Relaxed structures: Immm CsO(011) on Pnma MoO3(100)

2 cells of CsO(011) on 3 of MoO3(100), with [11-1] along [011]; the film is strained by +3.4% and −0.9% in the plane and −1.1% along its normal. The learned potential PET-MAD placed the film on the substrate, for up to three pairs of terminations. DFT then relaxed up to 6 Å on each side of the interface, with the rest of the substrate held and the rest of the film rigid, and the same atoms of each slab alone.

The interface (16 Cs, 18 Mo and 70 O atoms), relaxed in r2SCAN+rVV10:
104
Lattice="3.6869 3.9015 0 -7.3737 3.9015 0 0 0 53.76" pbc="T T F"
O -6.455 4.014 7.287
O -2.768 4.014 7.287
O 0.919 4.014 7.287
Mo -6.454 4.184 8.944
Mo -2.767 4.184 8.944
Mo 0.919 4.184 8.944
O -2.769 2.015 9.16
O 0.918 2.015 9.16
O -2.769 5.917 9.16
O -4.612 3.886 9.485
O -0.925 3.886 9.485
O 2.762 3.886 9.485
O -6.456 3.903 11.322
O -2.769 3.903 11.322
O 0.917 3.903 11.322
O -0.927 1.88 11.621
O -4.614 5.781 11.621
O -0.927 5.781 11.621
Mo -4.61 3.609 11.849
Mo -0.923 3.609 11.849
Mo 2.764 3.609 11.849
O -4.609 3.767 13.514
O -0.922 3.767 13.514
O 2.765 3.767 13.514
O -2.765 1.817 14.109
O 0.922 1.817 14.109
O -2.765 5.718 14.109
Mo -2.765 1.651 15.775
Mo 0.922 1.651 15.775
Mo -2.765 5.553 15.775
O -6.452 3.819 15.997
O -2.765 3.819 15.997
O 0.922 3.819 15.997
O -0.922 1.95 16.305
O -4.609 5.852 16.305
O -0.922 5.852 16.305
O -2.765 1.951 18.126
O 0.922 1.951 18.126
O -2.765 5.853 18.126
O -4.609 3.984 18.434
O -0.922 3.984 18.434
O 2.765 3.984 18.434
Mo -0.922 2.25 18.656
Mo -4.609 6.152 18.656
Mo -0.922 6.152 18.656
O -0.922 2.085 20.322
O -4.609 5.986 20.322
O -0.922 5.986 20.322
O -6.452 4.035 20.917
O -2.765 4.035 20.917
O 0.922 4.035 20.917
Mo -6.446 4.192 22.579
Mo -2.761 4.193 22.578
Mo 0.924 4.194 22.579
O -2.761 2.031 22.802
O 0.927 2.029 22.801
O -2.759 5.933 22.803
O -4.603 3.93 23.145
O -0.919 3.927 23.13
O 2.772 3.922 23.142
O -6.444 3.865 24.942
O 0.928 3.868 24.92
O -2.761 3.876 24.951
O -0.921 1.912 25.267
O -0.905 5.795 25.289
O -4.606 5.808 25.367
Mo -4.604 3.677 25.469
Mo -0.912 3.69 25.463
Mo 2.768 3.699 25.454
O 2.733 3.924 27.14
O -4.595 3.765 27.169
O -0.877 3.802 27.162
Cs -2.774 1.926 28.913
Cs -4.914 5.82 29.294
O -2.341 4.575 30.234
O -0.319 0.735 30.319
O -3.136 4.167 31.343
O 2.471 4.261 31.365
Cs -0.4 3.154 31.802
Cs -2.208 6.929 31.822
Cs -3.181 4.078 34.305
Cs 2.349 4.078 34.305
O -0.525 2.935 34.909
O -2.369 6.836 34.909
O -1.388 2.521 36.074
O -3.231 6.422 36.074
Cs 1.265 1.37 36.682
Cs -0.579 5.271 36.682
Cs -1.532 2.435 39.107
Cs -3.376 6.337 39.107
O 1.124 1.292 39.712
O -0.72 5.193 39.712
O 0.261 0.878 40.876
O -1.582 4.779 40.876
Cs -4.46 3.628 41.484
Cs 1.07 3.628 41.484
Cs 0.104 0.747 43.926
Cs -1.739 4.649 43.926
O -4.593 3.493 44.536
O 0.937 3.493 44.536
O -5.502 3.07 45.661
O 0.028 3.07 45.661
Cs -2.905 1.872 46.358
Cs -4.748 5.773 46.358

The strained slab of Immm CsO(011) alone (16 Cs and 16 O atoms), relaxed in r2SCAN+rVV10:
32
Lattice="3.6869 3.9015 0 -7.3737 3.9015 0 0 0 30.24" pbc="T T F"
Cs -2.892 1.928 6.696
Cs -4.738 5.831 6.696
O -0.27 0.744 7.372
O -2.118 4.642 7.371
O -3.054 4.21 8.459
O 2.479 4.214 8.459
Cs -0.358 3.064 9.111
Cs -2.202 6.96 9.111
Cs -3.149 4.059 11.535
Cs 2.381 4.059 11.535
O -0.493 2.916 12.139
O -2.337 6.817 12.139
O -1.356 2.502 13.303
O -3.199 6.403 13.303
Cs -6.077 5.252 13.911
Cs -0.547 5.252 13.911
Cs -1.5 2.416 16.337
Cs -3.344 6.317 16.337
O 1.156 1.273 16.941
O -0.688 5.174 16.941
O 0.293 0.859 18.106
O -1.55 4.76 18.106
Cs -4.428 3.609 18.713
Cs 1.102 3.609 18.713
Cs 0.136 0.728 21.155
Cs -1.707 4.63 21.155
O -4.561 3.474 21.766
O 0.969 3.474 21.766
O -5.47 3.05 22.89
O 0.06 3.05 22.89
Cs -2.873 1.853 23.588
Cs -4.716 5.754 23.588
